Relaxed structures: Fm-3m CaO(100) on P213 OsSi(100)

2 cells of CaO(100) on 1 of OsSi(100), with [010] along [010]; the film is strained by −1.0% and −1.0% in the plane and +0.8% along its normal. The learned potential PET-MAD placed the film on the substrate, for up to three pairs of terminations. DFT then relaxed up to 6 Å on each side of the interface, with the rest of the substrate held and the rest of the film rigid, and the same atoms of each slab alone.

The interface (16 Ca, 16 O, 20 Os and 20 Si atoms), relaxed in r2SCAN+rVV10:
72
Lattice="4.7442 0 0 0 4.7442 0 0 0 56" pbc="T T F"
Os 0.487 1.967 7.444
Si 2.908 2.826 7.409
Si 0.393 4.318 8.058
Os 2.871 0.479 8.291
Os 1.838 2.956 9.62
Si 4.295 1.938 9.674
Si 1.984 0.437 10.504
Os 4.171 4.16 10.679
Os 0.574 1.776 11.876
Si 2.781 2.781 12.042
Si 0.409 4.335 12.859
Os 2.966 0.594 13.045
Os 1.778 2.966 14.229
Si 4.335 1.963 14.414
Si 1.963 0.409 15.232
Os 4.15 4.15 15.417
Os 0.594 1.778 16.601
Si 2.781 2.781 16.786
Si 0.409 4.335 17.604
Os 2.966 0.594 17.789
Os 1.778 2.966 18.973
Si 4.335 1.963 19.158
Si 1.963 0.409 19.976
Os 4.15 4.15 20.161
Os 0.594 1.778 21.345
Si 2.781 2.781 21.53
Si 0.409 4.335 22.348
Os 2.966 0.594 22.533
Os 1.778 2.966 23.717
Si 4.335 1.963 23.902
Si 1.949 0.408 24.732
Os 4.163 4.155 24.887
Os 0.558 1.784 26.085
Si 2.767 2.788 26.239
Si 0.439 4.325 27.128
Os 2.884 0.55 27.167
Os 1.863 2.856 28.447
Si 4.381 1.829 28.652
Os 4.192 4.229 29.381
Si 1.857 0.633 29.579
O 1.833 1.026 31.528
Ca 1.841 3.385 31.525
Ca 4.207 1.162 31.629
O 4.223 3.542 31.653
Ca 1.84 1.066 34
O 4.211 1.097 34.004
O 1.843 3.434 33.98
Ca 4.214 3.473 33.977
O 1.841 1.087 36.385
Ca 4.213 1.087 36.385
Ca 1.841 3.459 36.385
O 4.213 3.459 36.385
Ca 1.841 1.087 38.799
O 4.213 1.087 38.799
O 1.841 3.459 38.799
Ca 4.213 3.459 38.799
O 1.841 1.087 41.214
Ca 4.213 1.087 41.214
Ca 1.841 3.459 41.214
O 4.213 3.459 41.214
Ca 1.841 1.087 43.628
O 4.213 1.087 43.628
O 1.841 3.459 43.628
Ca 4.213 3.459 43.628
O 1.84 1.086 46.019
Ca 4.214 1.086 46.03
Ca 1.842 3.458 46.03
O 4.212 3.458 46.019
Ca 1.842 1.084 48.411
O 4.213 1.083 48.377
O 1.841 3.456 48.377
Ca 4.214 3.456 48.411

The strained slab of Fm-3m CaO(100) alone (16 Ca and 16 O atoms), relaxed in r2SCAN+rVV10:
32
Lattice="4.7442 0 0 0 4.7442 0 0 0 30.24" pbc="T T F"
O 1.763 1.54 6.748
Ca 4.136 1.54 6.725
Ca 1.764 3.912 6.725
O 4.135 3.912 6.748
Ca 1.763 1.54 9.1
O 4.135 1.54 9.09
O 1.763 3.913 9.09
Ca 4.135 3.913 9.1
O 1.763 1.541 11.499
Ca 4.135 1.541 11.499
Ca 1.763 3.913 11.499
O 4.135 3.913 11.499
Ca 1.763 1.541 13.913
O 4.135 1.541 13.913
O 1.763 3.913 13.913
Ca 4.135 3.913 13.913
O 1.763 1.541 16.328
Ca 4.135 1.541 16.328
Ca 1.763 3.913 16.328
O 4.135 3.913 16.328
Ca 1.763 1.541 18.742
O 4.135 1.541 18.742
O 1.763 3.913 18.742
Ca 4.135 3.913 18.742
O 1.763 1.541 21.132
Ca 4.136 1.541 21.144
Ca 1.764 3.913 21.144
O 4.135 3.913 21.132
Ca 1.764 1.539 23.525
O 4.135 1.538 23.491
O 1.763 3.91 23.491
Ca 4.136 3.911 23.525
